Relaxed point defects in Hg3ZnS4 (I-42m)

Each is one defect in a periodic cell, named by the atoms that it adds and removes. Nearby atoms may have rearranged, and its site needn't be the most stable one. Unless it was free, the lattice is the bulk crystal's, which may come from another functional.

One S vacancy (Hg18S23Zn6, charge +2), relaxed in r2SCAN:
47
Lattice="2.8959 -8.6876 -5.7729 2.8959 8.6876 -5.7729 8.6876 -2.8959 5.7729" pbc="T T T"
Hg 5.795 -2.896 -8.754
Hg 9.06 -0.292 -8.288
Hg 5.504 3.261 -8.304
S 4.242 -4.251 -7.155
S 7.286 -1.584 -7.126
S 4.233 1.504 -7.128
Hg 6.147 -5.447 -6.125
Zn 2.949 -2.872 -5.781
Zn 8.691 -2.9 -5.758
Zn 8.666 2.868 -5.779
Hg 5.811 0.01 -5.716
Hg 11.595 -0.033 -5.672
Hg 5.742 5.76 -5.668
S 7.372 -4.204 -4.351
S 13.081 -4.248 -4.426
S 4.237 -1.523 -4.422
S 10.002 -1.521 -4.418
S 7.36 1.53 -4.421
S 4.233 4.181 -4.41
Hg 8.76 -5.794 -2.892
Hg 11.509 -2.872 -2.906
Hg 5.775 -2.815 -2.9
Hg 2.851 0.031 -2.928
Hg 5.857 2.874 -2.896
Hg 8.677 0.005 -2.82
S 10.193 -10.211 -1.396
S 1.377 -1.392 -1.385
S 4.424 1.324 -1.369
S 10.256 1.367 -1.368
S 7.137 4.451 -1.357
S 7.208 -7.097 -1.324
S 4.487 -4.386 -1.327
S 10.261 -4.448 -1.345
S 7.123 -1.343 -1.331
Zn 11.223 5.431 -0.389
Hg 8.677 -2.917 -0.029
Zn 5.8 0.021 0.008
Zn 11.559 -0.019 -0.023
Hg 8.637 2.837 -0.011
S 10.283 -7.155 1.319
S 7.128 -4.452 1.32
S 10.217 -1.363 1.312
S 4.404 -1.328 1.324
S 7.136 1.322 1.372
Hg 8.659 -5.799 2.814
Hg 5.774 -2.94 2.823
Hg 8.728 -0.038 2.851

One S vacancy (Hg18S23Zn6, charge -2), loosely relaxed in r2SCAN:
47
Lattice="2.8959 -8.6876 -5.7729 2.8959 8.6876 -5.7729 8.6876 -2.8959 5.7729" pbc="T T T"
Hg 5.803 1.748 -9.736
Hg 5.863 -2.905 -8.439
S 7.469 -1.298 -7.312
S 4.301 1.666 -7.16
S 4.374 -4.363 -6.921
Zn 8.7 -2.725 -5.88
Hg 5.788 0.057 -5.87
Zn 14.188 -3.011 -5.793
Zn 2.904 2.885 -5.772
Zn 2.938 -2.925 -5.702
Hg 5.762 -6.067 -5.22
S 7.419 -4.064 -4.449
S 4.304 -1.505 -4.403
S 10.101 -1.499 -4.442
S 7.355 1.581 -4.413
S 4.197 4.286 -4.397
S 13.025 -4.401 -4.338
Hg 5.754 -8.045 -3.353
Hg 8.626 -5.672 -2.868
Hg 8.68 -0.007 -2.903
Hg 5.741 2.889 -2.908
Hg 5.731 -3.008 -2.802
Hg 11.618 -2.817 -2.799
Hg 2.939 -0.006 -2.817
S 4.342 -4.608 -1.477
S 10.143 -10.214 -1.4
S 7.115 4.467 -1.372
S 7.165 -7.085 -1.302
S 10.294 -4.46 -1.313
S 7.169 -1.374 -1.339
S 1.307 -1.282 -1.251
S 4.466 1.376 -1.323
S 10.217 1.362 -1.344
Hg 2.966 -3.036 -0.098
Zn 5.777 -5.701 -0.018
Zn 5.781 -0.043 -0.011
Hg 8.568 2.83 0.027
Hg 8.765 -8.507 0.11
Hg 8.714 -2.924 0.056
S 4.317 -1.32 1.291
S 7.137 -4.426 1.414
S 10.246 -1.339 1.395
S 7.079 1.301 1.442
S 10.398 -7.156 1.509
Hg 5.672 -2.805 2.812
Hg 8.767 -5.816 2.899
Hg 8.768 0.06 2.983

One S vacancy (Hg18S23Zn6, charge -1, atomic moments summing to 0.7 μB), relaxed in r2SCAN:
47
Lattice="2.8959 -8.6876 -5.7729 2.8959 8.6876 -5.7729 8.6876 -2.8959 5.7729" pbc="T T T"
Hg 5.872 -2.917 -8.471
S 7.446 -1.329 -7.277
S 4.36 1.674 -7.233
S 4.371 -4.365 -6.958
Zn 8.661 -2.776 -5.853
Hg 5.761 0.051 -5.858
Zn 2.949 2.885 -5.817
Zn 2.943 -2.946 -5.723
Hg 5.75 -6.066 -5.305
S 7.361 -4.13 -4.428
S 4.298 -1.527 -4.411
S 10.045 -1.524 -4.42
S 7.323 1.581 -4.407
S 4.211 4.265 -4.397
S 13.083 -4.307 -4.32
Hg 3.148 -6.697 -3.83
Hg 5.667 -8.156 -3.292
Hg 8.675 -5.686 -2.872
Hg 2.932 -0.013 -2.867
Hg 8.651 0.013 -2.892
Hg 5.736 2.885 -2.863
Hg 5.722 -2.985 -2.775
Hg 11.585 -2.792 -2.777
S 4.32 -4.581 -1.459
S 10.185 -10.172 -1.362
S 7.112 -7.075 -1.358
S 10.231 1.356 -1.352
S 10.288 -4.459 -1.305
S 7.146 -1.363 -1.326
S 1.332 -1.301 -1.287
S 4.417 1.36 -1.288
S 7.119 4.462 -1.346
Hg 2.958 -3.01 -0.056
Zn 11.292 5.643 -0.099
Zn 5.747 -5.699 -0.014
Zn 5.781 -0.03 0.018
Hg 8.642 2.868 0.036
Hg 8.647 -8.537 0.082
Hg 8.696 -2.911 0.057
S 10.277 -1.341 1.349
S 10.376 -7.231 1.44
S 7.138 -4.435 1.416
S 4.318 -1.286 1.35
S 7.117 1.325 1.418
Hg 8.776 -5.852 2.881
Hg 5.701 -2.824 2.859
Hg 8.794 0.052 2.925

One Hg vacancy (Hg17S24Zn6, charge -2), relaxed in r2SCAN:
47
Lattice="2.8959 -8.6876 -5.7729 2.8959 8.6876 -5.7729 8.6876 -2.8959 5.7729" pbc="T T T"
Zn 5.79 0.001 -11.522
Hg 5.917 -2.82 -8.545
Hg 8.568 -0.1 -8.549
Hg 5.71 2.809 -8.509
S 4.234 -4.243 -7.126
S 7.252 -1.466 -6.95
S 4.331 1.465 -6.943
Hg 5.79 -5.8 -5.759
Zn 8.665 -2.895 -5.84
Hg 5.8 5.755 -5.757
Zn 2.91 -2.89 -5.713
Hg 11.529 -0.013 -5.718
Zn 8.674 2.883 -5.734
S 4.324 -1.458 -4.606
S 7.248 1.46 -4.627
S 4.239 -7.331 -4.387
S 7.34 -4.246 -4.422
S 13.137 -4.24 -4.38
S 10.025 -1.605 -4.392
S 4.202 4.258 -4.411
Hg 5.674 -2.789 -3.006
Hg 3.011 -0.113 -2.988
Hg 8.573 0.103 -3.023
Hg 5.885 2.79 -3.036
Hg 8.674 -5.777 -2.874
Hg 8.667 5.799 -2.891
Hg 11.68 -2.766 -2.777
S 7.138 -7.142 -1.361
S 10.251 -4.459 -1.362
S 4.488 -4.417 -1.377
S 1.368 -1.319 -1.356
S 7.141 -1.348 -1.395
S 10.197 1.338 -1.387
S 4.436 1.363 -1.393
S 7.123 4.403 -1.387
S 10.224 -10.232 -1.344
Zn 11.592 -0.013 -0.067
Hg 8.719 -2.869 -0.034
Zn 5.789 0.006 -0.044
Hg 8.713 2.921 0.022
S 7.16 -4.423 1.348
S 7.132 1.345 1.344
S 10.245 -7.179 1.378
S 4.428 -1.311 1.354
S 10.243 -1.339 1.358
Hg 8.71 -5.791 2.901
Hg 8.707 0 2.886

One interstitial S atom (Hg18S25Zn6, charge -2), loosely relaxed in r2SCAN:
49
Lattice="2.8959 -8.6876 -5.7729 2.8959 8.6876 -5.7729 8.6876 -2.8959 5.7729" pbc="T T T"
Hg 5.598 -2.781 -8.95
Hg 5.681 2.898 -8.664
Hg 8.648 0.05 -8.563
S 7.326 -1.7 -7.264
S 4.328 -4.237 -7.169
S 4.418 1.452 -6.983
Zn 2.967 -8.478 -5.776
Hg 5.839 -5.691 -5.785
Zn 8.672 -2.961 -5.848
Zn 2.999 -2.943 -5.825
Hg 5.913 -0.188 -5.828
Zn 8.633 2.855 -5.673
Hg 5.871 5.668 -5.674
Hg 11.614 -0.011 -5.485
S 9.911 -1.609 -4.503
S 4.353 -7.228 -4.384
S 7.384 -4.231 -4.388
S 13.106 -3.804 -4.436
S 4.302 -1.613 -4.402
S 7.36 1.412 -4.364
S 4.349 4.156 -4.423
Hg 5.685 2.681 -2.962
Hg 5.824 -2.929 -2.857
Hg 2.83 -0.162 -2.906
Hg 11.536 -2.685 -2.822
Hg 8.582 -5.815 -2.71
Hg 8.569 -0.007 -2.623
Hg 11.437 2.96 -2.594
S 10.899 0.612 -2.262
S 7.059 4.465 -1.554
S 10.338 -10.022 -1.391
S 10.287 -4.462 -1.382
S 4.335 1.268 -1.378
S 4.481 -4.5 -1.349
S 7.098 -7.184 -1.194
S 1.339 -1.368 -1.23
S 7.089 -1.418 -1.216
Hg 8.442 3.079 -0.198
Zn 11.512 0.024 -0.064
Zn 5.617 -0.049 0.029
Hg 8.721 -3.089 0.109
S 9.958 1.599 0.777
S 10.314 -7.025 1.347
S 10.282 -1.551 1.321
S 4.351 -1.388 1.42
S 6.719 1.371 1.387
S 7.067 -4.467 1.467
Hg 8.66 0.164 2.624
Hg 5.909 -2.704 2.978

One interstitial S atom (Hg18S25Zn6, charge -1, atomic moments summing to 0.7 μB), loosely relaxed in r2SCAN:
49
Lattice="2.8959 -8.6876 -5.7729 2.8959 8.6876 -5.7729 8.6876 -2.8959 5.7729" pbc="T T T"
Hg 5.625 -2.766 -8.901
Hg 5.705 2.853 -8.658
Hg 8.635 0.056 -8.597
S 4.28 -4.219 -7.199
S 7.313 -1.669 -7.239
S 4.411 1.43 -6.975
Zn 2.906 -8.578 -5.76
Hg 5.801 -5.706 -5.804
Zn 2.937 -2.936 -5.806
Zn 8.616 -2.936 -5.796
Hg 5.872 -0.225 -5.791
Zn 3.001 2.799 -5.693
Zn 8.666 2.845 -5.711
Hg 5.795 5.682 -5.689
Hg 11.648 -0.095 -5.632
S 9.918 -1.576 -4.488
S 4.314 -7.264 -4.425
S 7.341 -4.258 -4.377
S 4.231 -1.606 -4.372
S 7.355 1.42 -4.407
S 13.059 -3.783 -4.287
S 4.393 4.124 -4.294
Hg 5.774 2.632 -2.869
Hg 8.622 -5.869 -2.784
Hg 5.747 -2.976 -2.848
Hg 2.808 -0.135 -2.811
Hg 11.48 2.895 -2.785
Hg 11.41 -2.667 -2.728
Hg 8.49 -0.077 -2.74
S 10.754 0.635 -2.037
S 6.99 4.534 -1.533
S 10.352 -10.097 -1.413
S 4.433 -4.521 -1.321
S 10.215 -4.464 -1.335
S 1.289 -1.425 -1.252
S 4.368 1.26 -1.314
S 7.127 -7.2 -1.244
S 7.064 -1.448 -1.232
Hg 8.483 3.231 -0.24
Hg 8.684 -3.011 0.107
Zn 5.698 -0.047 0.075
S 10.37 1.981 0.356
S 10.283 -7.116 1.339
S 6.963 1.397 1.326
S 10.262 -1.454 1.378
S 4.354 -1.376 1.401
S 7.06 -4.469 1.451
Hg 8.75 0.217 2.611
Hg 5.87 -2.71 2.955

One interstitial Hg atom (Hg19S24Zn6, charge +2), relaxed in r2SCAN:
49
Lattice="2.8959 -8.6876 -5.7729 2.8959 8.6876 -5.7729 8.6876 -2.8959 5.7729" pbc="T T T"
Hg 8.674 0.038 -8.633
Hg 5.914 -3.189 -8.539
S 7.306 -1.546 -7.183
S 4.222 -4.288 -7.074
S 4.387 1.513 -7.077
Zn 8.625 -2.852 -5.831
Zn 8.726 2.825 -5.8
Hg 5.799 5.664 -5.774
Zn 3.016 -8.66 -5.713
Hg 5.857 -5.793 -5.732
Zn 2.895 -2.931 -5.725
Hg 5.805 -0.115 -5.735
Zn 3.005 2.757 -5.734
S 10.134 -1.677 -4.48
S 7.433 1.433 -4.456
S 4.3 -7.277 -4.402
S 7.344 -4.197 -4.437
S 4.232 -1.577 -4.389
S 4.3 4.134 -4.394
S 13.348 -4.18 -4.207
Hg 8.669 -0.256 -3.024
Hg 5.805 2.585 -2.986
Hg 2.913 -5.766 -2.892
Hg 5.743 -2.922 -2.859
Hg 2.899 -0.048 -2.852
Hg 8.59 -5.583 -2.793
Hg 11.604 -2.827 -2.691
S 6.977 4.517 -1.562
S 10.459 1.113 -1.545
S 7.202 -7.174 -1.371
S 10.201 -10.347 -1.285
S 4.479 -4.5 -1.336
S 10.268 -4.456 -1.312
S 1.386 -1.379 -1.281
S 7.143 -1.39 -1.337
S 4.436 1.317 -1.334
Hg 8.73 -8.664 0.04
Hg 8.703 -2.92 0.036
Zn 5.702 -0.099 -0.005
Hg 8.71 1.357 -0.002
Hg 8.715 4.302 0.006
S 7.112 -4.466 1.339
S 4.319 -1.367 1.32
S 10.22 -7.136 1.402
S 10.241 -1.379 1.387
S 6.963 1.164 1.551
Hg 5.825 -2.766 2.711
Hg 8.758 -5.589 2.841
Hg 8.737 -0.155 3.075

One interstitial Zn atom (Hg18S24Zn7, charge +2), relaxed in r2SCAN:
49
Lattice="2.8959 -8.6876 -5.7729 2.8959 8.6876 -5.7729 8.6876 -2.8959 5.7729" pbc="T T T"
Zn 5.784 0.016 -11.516
Hg 5.877 -2.921 -8.631
S 4.311 -4.182 -7.065
S 7.358 -1.522 -7.12
S 4.284 1.578 -7.123
Zn 8.708 -2.866 -5.805
Hg 5.822 0.021 -5.809
Zn 2.976 2.912 -5.787
Hg 5.771 -5.794 -5.696
Zn 2.904 -2.899 -5.723
Hg 5.819 5.755 -5.719
S 7.338 1.581 -4.462
S 4.231 -7.325 -4.403
S 7.399 -4.244 -4.44
S 13.201 -4.24 -4.354
S 10.093 -1.591 -4.44
S 4.251 -1.487 -4.419
S 4.262 4.245 -4.412
Hg 8.775 0.049 -3.102
Hg 5.774 -2.94 -2.996
Hg 5.782 -8.685 -2.912
Hg 11.668 -2.841 -2.879
Hg 5.795 2.86 -2.919
Hg 2.954 -5.755 -2.838
Hg 8.569 -5.622 -2.714
Hg 3.035 -0.184 -2.667
S 7.161 -7.174 -1.358
S 4.506 -4.387 -1.356
S 10.33 -4.442 -1.372
S 7.095 4.477 -1.426
S 10.203 -10.275 -1.329
S 1.316 -1.378 -1.298
S 7.232 -1.299 -1.321
S 4.43 1.413 -1.345
S 10.173 1.359 -1.302
Hg 8.717 -8.674 0.034
Zn 5.814 -5.803 -0.043
Zn 5.739 0.03 -0.021
Zn 8.714 0.036 0.028
Hg 8.745 -3.11 0.078
Hg 8.618 3.216 0.084
S 4.433 -1.318 1.327
S 10.181 -1.293 1.34
S 7.225 1.33 1.334
S 10.248 -7.146 1.384
S 7.08 -4.456 1.386
Hg 8.778 -5.667 2.793
Hg 5.754 -2.825 2.865
Hg 8.706 0.03 3.169

S in place of one Hg atom (Hg17S25Zn6, charge +2), loosely relaxed in r2SCAN:
48
Lattice="2.8959 -8.6876 -5.7729 2.8959 8.6876 -5.7729 8.6876 -2.8959 5.7729" pbc="T T T"
Hg 5.709 -2.944 -8.636
Hg 8.913 -0.19 -8.417
S 4.152 -4.283 -7.127
S 7.295 -1.602 -7.116
S 4.282 1.553 -7.128
Hg 5.93 -5.558 -5.939
Zn 8.7 -2.902 -5.757
Zn 14.313 -2.882 -5.787
Hg 5.774 -0.001 -5.796
Zn 8.72 2.702 -5.777
Hg 11.669 0.034 -5.589
Hg 5.394 6.054 -5.481
S 7.4 -4.265 -4.365
S 13.106 -4.245 -4.384
S 4.173 -1.512 -4.426
S 10.027 -1.531 -4.424
S 7.324 1.493 -4.412
S 4.23 4.188 -4.374
S 4.282 -7.239 -4.167
Hg 5.958 -2.639 -3.136
S 3.235 -5.96 -2.935
Hg 8.815 -5.835 -2.857
Hg 11.596 -2.818 -2.879
Hg 2.862 0.086 -2.918
Hg 5.879 2.872 -2.854
Hg 8.714 5.733 -2.859
Hg 8.725 -0.03 -2.823
S 4.405 -4.866 -1.756
S 10.183 -10.182 -1.354
S 10.249 -4.383 -1.379
S 1.267 -1.22 -1.366
S 4.388 1.373 -1.35
S 10.235 1.394 -1.366
S 7.257 -7.178 -1.332
S 7.088 -1.359 -1.331
S 7.14 4.445 -1.332
Zn 11.589 0.036 -0.056
Zn 11.538 -5.754 -0.022
Hg 8.642 -2.958 0.001
Zn 5.724 0.013 -0.016
Hg 8.675 2.883 0.029
S 7.04 -4.463 1.279
S 4.419 -1.401 1.324
S 10.224 -1.354 1.255
S 7.122 1.307 1.326
S 10.246 -7.039 1.367
Hg 8.675 -5.78 2.842
Hg 8.682 -0.082 2.813

S in place of one Hg atom (Hg17S25Zn6, charge +1, atomic moments summing to 0.7 μB), loosely relaxed in r2SCAN:
48
Lattice="2.8959 -8.6876 -5.7729 2.8959 8.6876 -5.7729 8.6876 -2.8959 5.7729" pbc="T T T"
Hg 5.706 -2.883 -8.601
Hg 8.939 -0.23 -8.456
S 4.153 -4.246 -7.107
S 7.268 -1.525 -7.092
S 4.16 1.669 -7.099
Hg 5.934 -5.599 -5.965
Hg 5.643 0.111 -5.856
Zn 8.685 -2.852 -5.782
Zn 14.397 -2.856 -5.752
Zn 8.732 2.691 -5.804
Hg 11.694 0.026 -5.509
Hg 5.374 6.038 -5.476
S 4.174 -1.52 -4.452
S 4.526 -7.322 -4.361
S 7.404 -4.241 -4.425
S 13.107 -4.186 -4.361
S 10.012 -1.534 -4.404
S 7.314 1.492 -4.448
S 4.174 4.204 -4.352
Hg 5.87 -2.729 -3.097
S 3.504 -6.087 -3.012
Hg 8.721 -5.82 -2.878
Hg 2.885 0.052 -2.924
Hg 5.904 2.906 -2.91
Hg 11.53 2.854 -2.92
Hg 11.588 -2.78 -2.801
Hg 8.68 -0.019 -2.842
Hg 8.767 5.723 -2.85
S 4.61 -4.885 -1.842
S 10.217 -4.428 -1.381
S 7.08 -1.387 -1.356
S 1.263 -1.245 -1.375
S 4.441 1.367 -1.407
S 7.125 4.478 -1.351
S 10.189 -10.195 -1.309
S 7.285 -7.241 -1.317
S 10.156 1.407 -1.329
Zn 11.474 -5.784 0.024
Hg 8.663 -2.945 -0.005
Zn 5.741 0.005 -0.04
Zn 11.471 0.015 0.008
Hg 8.657 2.954 0.066
S 7.049 -4.482 1.271
S 4.452 -1.452 1.291
S 7.103 1.327 1.32
S 10.144 -1.349 1.355
S 10.271 -7.087 1.469
Hg 8.625 -0.013 2.884

S in place of one Zn atom (Hg18S25Zn5, charge +4), loosely relaxed in r2SCAN:
48
Lattice="2.8959 -8.6876 -5.7729 2.8959 8.6876 -5.7729 8.6876 -2.8959 5.7729" pbc="T T T"
Hg 5.962 -2.959 -8.604
Hg 5.595 2.997 -8.564
Hg 8.84 -0.205 -8.513
S 4.216 -4.179 -7.162
S 7.279 -1.501 -7.089
S 4.284 1.502 -7.076
Hg 5.9 -5.626 -6.012
Zn 8.634 -2.896 -5.772
Zn 2.909 2.852 -5.78
Zn 8.676 2.853 -5.818
Hg 5.775 -0.031 -5.591
Hg 11.41 0.213 -5.569
Hg 6.119 5.482 -5.481
S 4.047 -7.481 -4.603
S 13.26 -4.031 -4.618
S 10.007 -1.532 -4.466
S 7.288 -4.224 -4.432
S 4.187 -1.569 -4.356
S 7.348 1.561 -4.407
S 4.231 4.233 -4.433
Hg 3.053 0.202 -2.994
Hg 11.34 2.773 -3.013
Hg 8.662 -5.707 -2.941
Hg 5.816 -2.848 -2.87
Hg 8.627 -0.027 -2.881
Hg 5.799 2.857 -2.872
Hg 11.46 -2.675 -2.807
Hg 8.754 5.649 -2.839
S 7.138 -7.115 -1.436
S 4.477 -4.504 -1.446
S 10.281 -4.451 -1.449
S 7.15 -1.362 -1.337
S 4.455 1.322 -1.286
S 10.246 1.319 -1.333
S 7.119 4.463 -1.335
S 10.38 -10.321 -1.176
S 1.134 -1.143 -1.167
Hg 8.459 2.667 -0.228
Hg 8.738 -2.948 -0.114
Zn 11.575 -5.725 -0.022
Zn 5.826 -0.056 0.03
S 7.144 -4.414 1.273
S 10.21 -1.387 1.309
S 10.248 -7.079 1.352
S 4.504 -1.395 1.408
S 7.094 1.312 1.416
Hg 8.859 0.124 2.742
S 8.683 -2.886 5.762

S in place of one Zn atom (Hg18S25Zn5, charge +2), loosely relaxed in r2SCAN:
48
Lattice="2.8959 -8.6876 -5.7729 2.8959 8.6876 -5.7729 8.6876 -2.8959 5.7729" pbc="T T T"
S 5.791 -0.05 -11.22
Hg 5.989 -2.979 -8.516
Hg 8.895 -0.204 -8.537
Hg 5.552 3.074 -8.517
S 4.205 -4.225 -7.184
S 7.361 -1.516 -7.037
S 4.254 1.539 -7.039
Hg 5.958 -5.615 -6.066
Zn 2.921 -2.882 -5.769
Zn 8.665 2.858 -5.779
Zn 8.692 -2.924 -5.702
Zn 2.865 2.891 -5.714
Hg 5.805 -0.007 -5.637
S 4.083 -7.549 -4.353
S 7.307 -4.245 -4.403
S 4.223 -1.545 -4.413
S 10.051 -1.524 -4.432
S 7.35 1.553 -4.383
S 4.24 4.256 -4.421
S 13.284 -4.1 -4.322
Hg 8.675 -5.793 -2.919
Hg 5.781 -2.845 -2.886
Hg 2.833 -0.012 -2.871
Hg 8.687 -0.012 -2.865
Hg 5.793 2.911 -2.9
Hg 11.348 -2.676 -2.67
S 10.142 -10.062 -1.462
S 7.108 -7.104 -1.398
S 4.5 -4.52 -1.432
S 10.224 -4.483 -1.361
S 1.477 -1.531 -1.397
S 4.439 1.323 -1.385
S 10.297 1.345 -1.38
S 7.131 4.515 -1.388
S 7.136 -1.345 -1.349
Hg 8.519 2.735 -0.369
Hg 8.648 -8.643 -0.068
Hg 2.993 -3.025 -0.036
Hg 8.652 -2.926 -0.009
Zn 5.802 0.012 0.003
S 10.235 -7.156 1.291
S 7.105 -4.458 1.335
S 4.433 -1.371 1.282
S 10.214 -1.385 1.338
S 7.131 1.401 1.308
Hg 8.695 -5.737 2.804
Hg 8.682 0.02 2.772
Hg 5.858 -2.842 2.859

S in place of one Zn atom (Hg18S25Zn5, charge +3, atomic moments summing to 0.7 μB), loosely relaxed in r2SCAN:
48
Lattice="2.8959 -8.6876 -5.7729 2.8959 8.6876 -5.7729 8.6876 -2.8959 5.7729" pbc="T T T"
S 5.917 -0.15 -11.371
Hg 5.925 -2.952 -8.582
Hg 8.785 -0.155 -8.569
Hg 5.526 3.046 -8.51
S 4.202 -4.216 -7.158
S 7.341 -1.553 -7.056
S 4.271 1.482 -7.045
Hg 5.973 -5.531 -6.035
Zn 2.904 -2.854 -5.775
Zn 8.633 2.877 -5.806
Zn 8.707 -2.9 -5.715
Zn 2.905 2.855 -5.742
Hg 5.819 -0.067 -5.632
Hg 5.925 5.612 -5.584
S 4.112 -7.585 -4.438
S 7.332 -4.213 -4.381
S 13.297 -4.192 -4.443
S 4.194 -1.564 -4.35
S 10.064 -1.509 -4.44
S 7.362 1.533 -4.397
S 4.241 4.188 -4.379
Hg 11.301 2.701 -3.111
Hg 3.051 0.252 -3.045
Hg 8.664 -5.811 -2.918
Hg 5.805 -2.862 -2.852
Hg 8.666 -0.058 -2.866
Hg 5.873 2.869 -2.856
Hg 11.461 -2.727 -2.797
S 10.122 -10.089 -1.464
S 7.085 -7.105 -1.409
S 4.427 -4.469 -1.413
S 10.269 -4.482 -1.425
S 7.152 4.518 -1.378
S 7.148 -1.358 -1.326
S 10.269 1.323 -1.335
S 4.438 1.351 -1.309
S 1.239 -1.287 -1.052
Hg 8.572 2.816 -0.263
Hg 8.632 -8.612 -0.058
Hg 8.742 -2.957 -0.097
Zn 5.834 0.006 0.012
S 10.232 -7.117 1.322
S 7.109 -4.411 1.275
S 4.455 -1.34 1.321
S 10.165 -1.349 1.325
S 7.152 1.402 1.319
Hg 5.859 -2.878 2.84
Hg 8.667 0.04 2.829

S in place of one Zn atom (Hg18S25Zn5, charge +1, atomic moments summing to 0.7 μB), relaxed in r2SCAN:
48
Lattice="2.8959 -8.6876 -5.7729 2.8959 8.6876 -5.7729 8.6876 -2.8959 5.7729" pbc="T T T"
S 5.714 -0.066 -10.877
Hg 8.899 -0.196 -8.562
Hg 5.585 3.085 -8.556
Hg 5.977 -3.028 -8.472
S 4.205 -4.306 -7.152
S 7.404 -1.555 -7.018
S 4.247 1.597 -7.012
Hg 6.027 -5.612 -6.056
Zn 2.933 -2.911 -5.776
Zn 8.658 2.858 -5.799
Zn 8.723 -2.928 -5.667
Hg 5.831 0.018 -5.734
Zn 2.869 2.945 -5.702
S 4.27 -1.551 -4.471
S 7.325 -4.25 -4.37
S 10.078 -1.515 -4.414
S 7.366 1.541 -4.394
S 4.271 4.286 -4.422
S 4.055 -7.537 -4.08
S 13.181 -4.182 -4.033
Hg 2.836 -0.05 -2.959
Hg 8.699 -5.803 -2.876
Hg 5.756 -2.843 -2.878
Hg 8.719 -0.011 -2.856
Hg 5.818 2.912 -2.925
Hg 11.402 -2.703 -2.662
S 10.192 -10.184 -1.538
S 1.379 -1.421 -1.51
S 7.127 -7.129 -1.376
S 4.473 -4.476 -1.398
S 7.137 -1.329 -1.361
S 4.434 1.318 -1.433
S 10.314 1.386 -1.392
S 7.137 4.529 -1.394
S 10.218 -4.476 -1.321
Hg 8.541 2.766 -0.377
Hg 8.712 -8.761 -0.179
Hg 2.85 -2.904 -0.188
Hg 8.648 -2.902 0.012
Zn 5.79 0.034 -0.016
S 10.22 -7.191 1.238
S 4.394 -1.359 1.216
S 7.093 -4.463 1.296
S 10.217 -1.347 1.318
S 7.129 1.428 1.281
Hg 8.74 -5.74 2.727
Hg 5.818 -2.82 2.763
Hg 8.623 -0.008 2.76

Hg in place of one S atom (Hg19S23Zn6, charge -2), loosely relaxed in r2SCAN:
48
Lattice="2.8959 -8.6876 -5.7729 2.8959 8.6876 -5.7729 8.6876 -2.8959 5.7729" pbc="T T T"
Hg 5.847 -2.828 -8.644
Hg 6.379 2.099 -8.141
S 7.426 -1.488 -7.185
S 4.333 -4.167 -7.111
S 4.146 1.458 -6.99
Zn 8.811 -2.787 -5.879
Zn 2.954 -2.933 -5.734
Hg 5.795 -0.182 -5.717
Hg 3.873 -7.137 -5.22
Hg 6.167 -5.738 -5.176
S 13 -4.327 -4.489
S 10.15 -1.477 -4.451
S 7.4 1.49 -4.468
S 4.195 4.28 -4.491
S 4.203 -1.54 -4.306
S 7.691 -3.909 -4.193
Hg 5.795 2.889 -3.071
Hg 5.687 -8.111 -2.97
Hg 5.721 -2.974 -2.867
Hg 11.554 -2.907 -2.866
Hg 8.612 -0.122 -2.862
Hg 8.706 -5.789 -2.773
Hg 2.856 0.191 -2.773
S 1.179 -1.365 -1.565
S 7.12 4.436 -1.452
S 10.199 1.324 -1.411
S 4.548 1.414 -1.437
S 7.126 -1.393 -1.264
S 7.324 -7.122 -1.153
S 4.473 -4.391 -1.191
S 10.29 -4.435 -1.24
Zn 11.097 5.551 -0.388
Hg 2.721 -2.83 -0.191
Zn 5.745 0.026 -0.045
Zn 11.495 0.003 0.007
Hg 8.552 2.785 -0.038
Hg 9.001 -8.745 0.128
Zn 5.919 -5.757 0.08
Hg 8.653 -2.979 0.096
S 4.105 -1.101 1.231
S 10.149 -1.304 1.377
S 7.062 1.325 1.389
S 10.59 -7.341 1.472
S 7.13 -4.441 1.518
Hg 5.396 -2.76 2.572
Hg 8.804 -6.108 2.685
Hg 8.748 0.109 3.035
S 7.097 -1.574 4.079

Hg in place of one S atom (Hg19S23Zn6, charge -4), loosely relaxed in r2SCAN:
48
Lattice="2.8959 -8.6876 -5.7729 2.8959 8.6876 -5.7729 8.6876 -2.8959 5.7729" pbc="T T T"
Hg 6.431 0.631 -9.212
Hg 5.844 -2.779 -8.501
S 4.292 -4.147 -7.063
S 7.508 -1.599 -6.983
S 4.122 1.649 -6.882
Hg 5.891 0.057 -6.004
Zn 2.938 -2.743 -5.853
Hg 4.901 -6.704 -5.703
Hg 5.768 5.737 -5.743
Zn 8.614 -3.049 -5.608
S 7.201 -4.482 -4.527
S 13.217 -4.179 -4.5
S 4.326 -1.484 -4.463
S 10.083 -1.611 -4.419
S 7.367 1.604 -4.425
S 4.173 4.293 -4.336
Hg 6.14 -8.521 -3.293
Hg 2.874 -5.53 -3.12
Hg 5.835 -3.012 -3.014
Hg 8.726 0.008 -2.976
Hg 3.05 0.017 -2.883
Hg 5.744 2.857 -2.871
Hg 8.576 -5.709 -2.841
Hg 11.738 -2.755 -2.845
Hg 11.486 2.828 -2.798
Hg 8.606 5.707 -2.793
S 7.233 -1.411 -1.462
S 10.192 -10.216 -1.411
S 10.26 -4.34 -1.438
S 1.388 -1.389 -1.428
S 4.487 -4.393 -1.328
S 4.51 1.329 -1.304
S 10.177 1.3 -1.281
S 7.09 4.389 -1.288
S 7.191 -7.116 -1.248
Zn 5.901 -0.072 -0.127
Hg 8.729 -8.675 0.05
Zn 5.827 -5.737 0.015
Hg 8.703 -2.909 0.027
Zn 11.439 -0.003 0.209
Hg 8.66 2.889 0.182
S 10.134 -6.847 1.21
S 4.68 -1.544 1.173
S 7.155 -4.428 1.397
S 7.033 1.3 1.406
S 10.115 -1.355 1.536
Hg 8.661 0.221 3.009
Zn 8.766 -2.834 5.534
